Relaxed structures: amorphous Sn65Zn30Zr5 oxide

A learned potential made each cell by melting and quenching, and DFT then relaxed it at 0 K.

A cell of the glass, with its volume free (O63Sn24Zn11Zr2), relaxed in r2SCAN+rVV10:
100
Lattice="10.8161 0 0 0 10.8161 0 0 0 10.8161" pbc="T T T"
O 4.899 3.711 0.051
O 9.935 4.106 0.193
Zn 6.212 9.834 0.467
O 2.278 5.38 0.582
O 7.273 5.083 0.733
O 2.763 8.456 0.749
O 1.337 0.107 0.837
O 8.066 10.398 0.848
Sn 6.35 6.813 0.981
O 10.44 8.458 1.116
O 6.163 1.288 1.475
O 9.908 1.543 1.502
O 1.159 3.204 1.501
O 5.48 8.593 1.749
O 3.535 2.198 1.875
Sn 4.3 4.113 2.007
Zr 1.703 1.305 2.234
Sn 10.031 3.529 2.177
O 4.925 6.005 2.189
Sn 8.087 0.945 2.308
O 7.859 7.292 2.4
O 10.589 5.484 2.617
Zn 1.723 5.634 2.554
Sn 9.814 7.308 2.578
Sn 3.675 8.578 2.634
O 8.207 2.978 2.821
O 3.513 10.563 2.76
Sn 4.849 1.255 3.147
O 2.055 7.487 3.286
O 5.493 3.227 3.389
O 3.037 4.646 3.503
O 6.565 0.48 3.789
O 8.967 0.127 3.905
Zn 6.585 7.325 3.93
O 1.18 0.403 3.971
O 10.794 2.911 4.065
Zn 7.2 3.942 4.166
O 4.691 7.826 4.268
O 10.401 7.972 4.331
Zn 4.289 5.744 4.502
O 6.227 5.591 4.825
O 3.904 1.588 4.856
Sn 10.389 0.967 4.978
O 7.549 8.507 5.028
O 8.728 4.999 5.142
Sn 1.372 7.648 5.254
Sn 7.312 10.397 5.406
Zn 2.652 0.267 5.478
O 2.64 9.168 5.643
Zn 4.936 2.837 5.813
Sn 10.315 4.017 5.781
O 0.701 5.695 5.853
Zn 9.205 8.071 5.88
O 3.039 6.618 6.019
O 5.319 10.025 6.013
O 9.304 2.242 6.104
O 9.275 10.173 6.214
O 6.768 3.367 6.291
Sn 4.381 8.243 6.294
O 0.792 0.648 6.613
Zr 7.274 5.5 6.681
O 1.2 3.278 6.767
O 4.035 4.184 6.826
O 5.891 7.066 6.998
O 0.276 8.261 6.984
O 6.915 0.655 7.129
Sn 2.2 5.028 7.144
O 8.801 6.807 7.289
O 3.379 0.957 7.377
Sn 7.984 2.284 7.693
Sn 10.455 10.248 7.835
Sn 5.059 0.073 7.917
O 8.84 4.151 7.927
Sn 1.742 1.744 8.177
O 4.436 8.948 8.26
O 5.505 2.4 8.543
Sn 10.425 7.01 8.543
O 9.207 0.835 8.629
O 3.378 5.853 8.611
O 6.53 5.074 8.669
O 0.721 5.274 8.657
Sn 4.653 4.257 8.816
Zn 5.911 7.608 8.843
O 1.286 10.593 8.996
O 2.736 3.322 9.167
O 10.021 8.99 9.345
O 0.399 2.351 9.512
O 1.397 7.696 9.5
O 5.483 0.162 9.894
O 7.819 2.621 9.938
Sn 8.299 4.741 9.905
O 9.238 6.512 10.034
O 4.962 6.645 10.32
Sn 3.032 6.894 10.299
Zn 9.649 1.523 10.386
Sn 1.093 4.023 10.352
O 7.005 8.173 10.35
Sn 5.961 2.034 10.478
Sn 1.038 9.314 10.634
Zn 8.775 8.74 10.812

A cell of the glass, with its volume free (O63Sn24Zn11Zr2), relaxed in r2SCAN+rVV10:
100
Lattice="10.8395 0 0 0 10.8395 0 0 0 10.8395" pbc="T T T"
O 7.944 2.197 0.087
O 5.562 3.74 0.071
O 5.003 6.51 0.059
Zn 3.554 4.556 0.163
O 0.917 9.154 0.324
O 2.342 3.212 0.848
O 1.914 6.611 0.849
O 2.518 0.645 1.018
O 5.77 0.848 1.069
O 9.865 4.212 1.213
O 6.843 8.717 1.195
O 3.931 8.931 1.267
Sn 10.821 6.048 1.438
O 7.319 5.534 1.492
Zn 9.866 9.307 1.684
Zn 7.512 1.296 1.93
Sn 3.826 6.995 1.863
Sn 2.171 9.697 1.894
Zn 5.447 9.966 1.857
O 9.446 7.438 2.008
Zn 5.452 3.836 2.137
O 3.926 5.048 2.092
Sn 7.447 7.325 2.541
Sn 2.521 2.052 2.552
O 0.508 2.003 2.727
Sn 8.487 4.263 2.748
O 7.048 2.99 2.788
O 0.437 9.89 2.891
O 8.841 0.334 2.989
O 5.466 7.109 3.139
O 4.37 2.596 3.167
O 0.491 5.532 3.238
O 2.489 8.009 3.253
O 2.972 0.107 3.508
O 6.212 10.736 3.511
O 8.073 5.874 3.905
Sn 10.636 0.616 3.955
Zn 0.537 3.784 3.991
Zn 4.781 0.906 4.129
O 7.92 8.471 4.16
O 9.473 3.527 4.279
O 2.192 3.017 4.35
Zn 1.362 6.776 4.443
Sn 7.8 10.471 4.657
Zn 2.813 9.436 4.817
O 3.066 5.78 4.932
Sn 3.821 3.785 5.074
Sn 4.833 6.794 5.082
O 4.648 8.872 5.085
O 9.722 10.09 5.233
O 5.508 4.834 5.354
O 10.619 7.419 5.406
Sn 8.612 6.987 5.515
O 0.116 1.597 5.63
O 4.722 2.008 5.685
O 8.125 1.474 5.805
O 6.607 7.171 6.138
Zr 9.706 2.986 6.221
O 1.653 9.519 6.3
O 0.465 4.191 6.4
O 7.02 10.14 6.522
Sn 10.597 9.061 6.714
O 8.624 5.267 6.818
Zn 6.645 5.168 6.91
Sn 5.455 9.008 6.941
O 4.166 7.316 7.035
O 3.225 3.509 7.14
O 8.988 7.893 7.375
O 4.223 10.589 7.446
Sn 4.319 1.768 7.585
Zr 7.907 0.834 7.726
Sn 1.647 4.526 7.932
O 9.583 10.541 8.016
Zn 2.544 9.756 8.06
O 6.218 2.17 8.229
O 9.169 2.42 8.184
O 0.583 6.227 8.163
O 5.826 5.372 8.608
Sn 9.374 6.272 8.597
O 0.447 8.764 8.628
O 5.798 8.45 8.853
O 1.574 0.382 8.952
Sn 4.44 6.85 8.961
O 2.899 5.461 9.305
O 3.043 8.275 9.307
O 0.792 3.392 9.377
O 6.91 10.823 9.39
O 3.889 1.906 9.541
O 8.562 4.637 9.576
Sn 10.696 10.384 9.726
O 7.86 7.06 9.807
Sn 1.363 7.402 9.841
Sn 7.335 8.989 10.103
Sn 6.009 1.825 10.243
Sn 9.622 2.992 10.16
Sn 1.919 1.823 10.295
Sn 6.766 5.36 10.4
O 10.443 6.588 10.397
O 10.705 1.355 10.72
O 9.111 9.699 10.768

A cell of the glass, with its volume free (O63Sn24Zn11Zr2), relaxed in r2SCAN+rVV10:
100
Lattice="10.7913 0 0 0 10.7913 0 0 0 10.7913" pbc="T T T"
Sn 10.092 1.846 0.048
O 7.156 6.502 0.158
O 3.642 3.105 0.275
Sn 4.02 9.642 0.28
O 3.016 0.643 0.474
Zr 2.559 4.821 0.791
O 9.004 3.356 0.884
Sn 5.371 6.625 1.015
Zn 1.278 10.494 1.058
O 3.192 6.598 1.361
O 9.956 6.78 1.417
O 6.283 1.58 1.486
Sn 7.476 10.715 1.456
Zn 4.313 1.634 1.566
O 8.506 8.938 1.552
O 5.768 9.644 1.556
O 0.205 1.21 1.686
Sn 6.962 3.445 1.809
O 0.934 4.631 1.936
O 5.444 4.822 1.902
Zn 9.819 4.843 1.883
Zn 1.972 7.864 2.169
O 3.289 9.289 2.177
O 0.497 9.266 2.375
O 8.005 4.896 2.748
O 5.352 7.249 2.922
Sn 9.775 8.129 2.943
O 8.37 0.658 3.138
O 3.188 4.546 3.062
Zn 10.514 0.244 3.275
O 4.415 0.646 3.36
Sn 4.845 9.238 3.407
O 6.059 3.262 3.727
O 1.151 7.038 3.835
Sn 1.402 5.001 3.91
Sn 4.935 5.071 3.887
O 10.181 4.474 4.172
O 8.999 7.145 4.47
O 6.534 9.432 4.589
O 9.559 9.565 4.564
Sn 8.351 5.3 4.651
O 0.592 1.006 4.774
Sn 4.898 1.929 4.78
Zn 10.491 2.724 5.041
Sn 7.99 0.161 5.073
O 1.563 3.363 5.071
O 6.31 5.937 5.132
O 4.177 8.118 5.084
O 1.987 9.486 5.164
O 4.309 3.682 5.537
O 2.673 5.751 5.574
Sn 2.121 7.644 5.696
O 6.527 1.406 5.767
O 9.05 1.788 5.902
Sn 5.974 7.955 6.015
Zr 1.728 0.33 6.195
O 3.832 0.877 6.172
O 8.335 4.43 6.417
Sn 9.488 8.556 6.369
O 0.128 7.211 6.634
Sn 2.587 3.948 6.666
O 7.805 7.401 6.801
O 8.332 10.094 6.892
Sn 7.723 2.59 7.207
O 0.297 9.927 7.222
O 5.568 9.412 7.313
O 0.78 4.739 7.448
Zn 6.973 5.656 7.377
O 1.674 2.21 7.57
O 5.366 6.855 7.758
Sn 4.906 0.372 7.901
O 2.346 7.738 7.858
O 6.435 3.946 8.04
Zn 0.069 3.172 8.231
O 3.642 4.613 8.187
O 6.767 1.208 8.317
O 2.75 10.666 8.341
Sn 0.333 6.317 8.556
O 4.147 2.059 8.728
O 9.135 2.714 8.812
Sn 3.655 6.55 8.883
Sn 1.209 9.423 8.936
Zn 8.023 10.63 8.857
Zn 6.099 8.5 9.007
O 9.353 5.829 9.434
O 10.551 8.086 9.402
Sn 5.058 3.645 9.506
O 7.889 8.826 9.489
Sn 2.328 1.642 9.564
O 0.578 0.425 9.84
O 5.279 10.402 9.753
Zn 8.315 4.288 9.89
O 1.864 5.926 9.852
O 0.91 3.021 10.165
O 4.649 7.882 10.245
O 4.533 5.417 10.317
O 6.69 3.612 10.608
O 8.569 0.533 10.681
Sn 8.83 7.547 10.668
O 2.109 8.991 10.66

A cell of the glass, with its volume free (O63Sn24Zn11Zr2), relaxed in r2SCAN+rVV10:
100
Lattice="10.7996 0 0 0 10.7996 0 0 0 10.7996" pbc="T T T"
O 5.378 0.761 0.27
Sn 1.54 1.283 0.252
Zn 5.344 4.153 0.324
Sn 7.248 1.537 0.426
O 8.352 7.404 0.414
Sn 2.671 6.716 0.593
O 9.912 9.733 0.554
O 2.511 2.947 0.862
Sn 8.199 5.386 0.872
Sn 10.336 7.8 0.992
Sn 4.524 9.849 1.076
O 4.234 7.84 1.202
O 1.501 8.207 1.343
O 6.441 9.249 1.327
O 6.945 3.346 1.386
O 10.044 5.898 1.612
O 0.873 0.396 1.932
O 8.491 1.159 1.952
O 4.746 4.918 2.141
O 2.311 5.656 2.266
Zn 5.364 6.816 2.396
Sn 9.858 10.495 2.524
O 7.246 5.812 2.569
Zn 1.956 9.648 2.754
O 3.763 10.317 2.811
Zr 2.938 3.787 2.868
O 10.069 8.469 2.909
Zn 0.486 5.445 2.986
O 0.836 3.563 3.121
Sn 6.283 4.166 3.286
O 6.085 0.552 3.437
Zn 6.557 9.392 3.376
O 4.768 2.851 3.54
O 2.517 1.766 3.793
O 8.306 10.073 3.847
Sn 7.875 1.34 3.98
O 5.788 7.78 3.992
O 9.954 1.133 4.113
Sn 4.317 0.973 4.29
O 7.814 3.318 4.292
Zn 9.254 7.323 4.322
Sn 0.751 2.217 4.578
O 1.294 9.971 4.557
O 0.252 6.355 4.651
O 5.503 5.082 5.029
O 2.759 4.314 5.063
Zn 0.727 8.177 5.096
O 8.109 6.204 5.408
O 4.106 10.168 5.545
Zn 8.886 4.401 5.73
Sn 6.191 6.877 5.751
O 7.413 0.797 5.868
O 10.724 3.548 5.881
Zn 8.492 9.947 5.92
Zn 1.256 5.209 5.959
O 9.728 8.522 5.966
O 4.235 1.905 6.14
Sn 4.404 3.856 6.253
O 6.877 8.765 6.408
Sn 2.194 10.377 6.407
O 1.124 1.304 6.453
O 2.064 8.389 6.516
O 4.531 7.572 6.866
Sn 5.173 9.505 7.227
O 6.232 3.43 7.282
Zn 8.796 7.485 7.286
O 8.761 3.235 7.428
Sn 7.309 1.71 7.623
O 0.846 6.231 7.581
O 6.348 6.035 7.729
O 9.236 0.721 7.754
Sn 10.615 2.261 7.755
O 3.585 4.869 7.836
O 9.013 5.754 8.003
O 3.466 10.305 8.068
O 5.863 0.404 8.2
Sn 1.41 7.986 8.332
O 0.724 9.856 8.298
O 0.81 3.757 8.538
Sn 7.502 4.527 8.63
Sn 4.64 6.598 8.692
O 8.558 8.779 8.736
O 2.367 1.869 9.166
Sn 10.64 5.436 9.187
Sn 4.211 1.016 9.32
O 5.574 8.48 9.253
Zr 9.827 10.277 9.332
O 7.374 2.543 9.504
O 2.976 7.613 9.457
Sn 2.752 3.894 9.564
O 4.608 2.99 9.703
O 0.02 7.449 9.804
O 10.678 1.353 9.88
O 7.857 10.759 10.147
O 9.202 4.437 10.214
O 6.686 5.385 10.283
Sn 7.258 8.809 10.299
O 1.498 5.308 10.389
O 4.048 5.502 10.358
O 3.032 10.671 10.747

A cell of the glass, with its volume free (O64Sn25Zn12Zr), relaxed in r2SCAN+rVV10:
102
Lattice="10.8325 0 0 0 10.8325 0 0 0 10.8325" pbc="T T T"
O 5.354 10.152 0.079
O 8.351 10.332 0.14
O 1.287 7.093 0.313
O 4.158 7.276 0.316
Zr 1.08 0.361 0.452
O 10.233 4.152 0.585
Zn 8.411 8.391 0.647
O 5.146 2.045 0.814
O 8.065 2.14 0.93
O 4.903 4.668 0.892
Sn 3.423 3.214 1.165
O 2.693 1.276 1.306
Sn 6.551 3.516 1.256
Sn 2.634 8.279 1.264
Sn 5.692 6.517 1.45
O 1.801 4.455 1.581
Zn 9.203 5.48 1.608
Sn 4.573 0.227 1.68
O 1.004 9.571 1.756
O 10.68 1.312 1.851
O 7.284 5.332 1.923
Sn 8.745 0.625 1.994
O 6.997 8.023 1.991
Zn 0.185 3.289 2.356
O 3.832 9.379 2.46
O 9.276 9.472 2.539
O 6.816 10.753 2.74
O 9.894 6.813 2.826
O 1.885 7.301 2.946
O 4.362 6.501 3.038
O 6.567 2.917 3.151
O 3.644 3.629 3.165
Sn 2.632 5.407 3.174
Sn 0.204 8.498 3.259
O 9.497 4.072 3.369
O 4.327 0.929 3.537
Sn 7.578 9.111 3.621
O 8.649 1.446 3.85
O 1.099 4.622 4.084
Zn 6.051 1.299 4.282
Zn 3.156 10.416 4.396
Sn 7.915 3.472 4.501
Sn 10.265 5.657 4.542
Zn 3.305 2.501 4.626
O 1.364 9.576 4.589
Zn 4.256 7.158 4.909
O 8.246 5.422 5.118
O 10.64 7.621 5.119
O 0.611 1.522 5.165
O 6.716 8.198 5.152
O 8.938 9.733 5.202
Sn 9.653 0.79 5.437
O 5.362 5.698 5.522
O 4.035 8.987 5.505
O 6.27 3.009 5.678
O 6.571 0.283 5.917
O 3.251 1.101 5.882
O 2.483 6.657 5.929
O 3.215 3.965 6.007
O 8.791 2.515 6.2
Sn 1.572 8.383 6.217
Sn 6.989 6.47 6.327
O 10.813 5.205 6.405
Sn 5.659 9.49 6.544
Zn 9.336 8.429 6.618
Sn 1.572 1.218 6.946
Sn 5.024 4.172 6.862
Zn 10.124 3.573 7.14
Sn 1.886 5.018 7.137
Zn 6.864 1.85 7.211
O 2.064 10.025 7.228
O 10.393 0.393 7.31
O 5.725 7.731 7.546
O 1.156 3.09 7.631
O 8.468 6.984 7.551
O 0.135 8.23 7.652
O 6.659 5.078 7.782
O 5.183 2.576 8.08
O 3.846 5.282 8.21
O 5.118 10.416 8.291
O 7.924 9.669 8.393
O 3.087 8.029 8.627
O 9.36 4.292 8.738
O 1.075 5.784 8.855
Sn 3.214 9.992 8.879
O 2.354 0.973 8.996
O 7.86 1.436 8.968
Zn 3.589 2.512 8.998
Sn 9.539 10.718 9.031
Sn 4.635 6.876 9.126
Sn 7.984 5.761 9.193
Sn 0.32 7.562 9.512
Sn 6.7 10.708 9.661
O 10.433 1.422 10.015
O 0.08 9.607 9.977
Sn 9.105 2.957 10.2
O 2.613 3.48 10.219
O 6.421 6.755 10.153
O 9.268 7.02 10.341
O 7.429 4.128 10.351
Zn 1.205 4.858 10.562
O 2.686 9.845 10.772

A cell of the glass, with its volume free (O63Sn24Zn11Zr2), relaxed in r2SCAN+rVV10:
100
Lattice="10.8486 0 0 0 10.8486 0 0 0 10.8486" pbc="T T T"
O 10.569 7.84 0.185
O 5.899 1.42 0.38
O 5.164 6.106 0.422
Sn 9.447 9.499 0.441
Sn 0.271 3.458 0.479
O 3.337 0.227 0.6
Zr 7.858 1.968 0.613
O 7.19 4.011 0.61
O 7.751 6.429 0.904
O 3.943 3.569 0.978
Sn 1.688 8.799 0.965
Zr 3.423 5.488 1.135
O 8.803 0.341 1.234
Sn 4.285 1.746 1.442
O 5.133 8.886 1.404
O 1.808 6.868 1.529
O 1.561 4.37 1.829
O 9.82 5.215 1.783
Sn 6.854 8.042 1.81
O 0.016 2.221 2.046
O 0.344 9.614 2.112
O 8.691 8.697 2.194
Sn 7.767 4.784 2.436
O 8.001 2.605 2.544
Sn 0.605 5.884 2.84
O 2.846 9.13 2.864
Zn 4.691 9.857 3.036
Zn 8.651 10.463 3.05
O 4.912 1.061 3.185
O 3.632 5.93 3.234
O 6.75 6.445 3.164
O 5.998 3.909 3.465
O 2.212 0.899 3.645
Sn 1.003 2.593 3.696
O 6.457 9.178 3.679
Sn 1.224 10.006 3.853
O 0.826 7.401 4.141
Zn 3.069 7.68 4.216
O 8.49 4.377 4.349
Sn 5.321 5.584 4.322
O 10.178 10.553 4.257
O 7.69 0.585 4.441
O 2.858 3.22 4.436
O 0.693 4.601 4.434
Sn 7.359 2.63 4.512
Sn 3.969 1.525 4.93
O 4.802 7.383 5.157
O 0.217 1.961 5.42
O 2.076 9.129 5.525
Sn 6.635 9.917 5.502
O 4.735 10.472 5.52
O 5.674 2.472 5.759
Sn 2.239 4.641 5.793
Sn 9.567 0.61 5.946
O 4.213 4.873 6.031
Zn 8.746 5.193 6.097
O 6.625 5.461 6.156
Sn 0.574 7.808 6.211
O 8.344 2.247 6.287
O 2.98 1.255 6.551
O 10.486 9.613 6.615
O 2.096 6.436 6.705
O 10.129 6.424 6.659
O 7.891 10.616 6.907
Sn 5.439 7.069 7.019
Zn 3.35 10.152 7.041
O 6.758 8.513 7.117
Zn 1.282 1.86 7.177
Sn 5.563 3.913 7.266
O 1.603 3.826 7.494
O 9.486 4.124 7.553
O 3.976 8.24 7.786
O 10.326 1.134 7.881
Zn 0.09 5.166 8.048
Sn 8.755 2.533 8.347
O 0.919 8.049 8.311
O 2.019 10.808 8.394
O 4.404 2.861 8.525
O 5.245 5.698 8.477
Sn 0.215 9.997 8.513
O 6.955 3.62 8.711
Sn 2.65 7.204 8.807
Sn 7.335 9.867 8.783
O 5.378 10.415 8.952
Zn 2.814 3.733 9.147
Zn 5.565 1.512 9.246
O 8.153 6.194 9.197
O 9.274 9.544 9.205
O 7.639 1.094 9.306
O 2.748 5.555 9.878
O 0.052 5.08 10.047
Sn 6.573 5.346 10.071
Zn 1.983 0.749 10.186
O 1.627 2.602 10.169
O 9.447 2.733 10.357
O 2.997 8.456 10.38
O 0.551 10.233 10.549
Zn 4.629 9.653 10.568
Sn 9.461 6.28 10.688
O 7.391 9.013 10.682
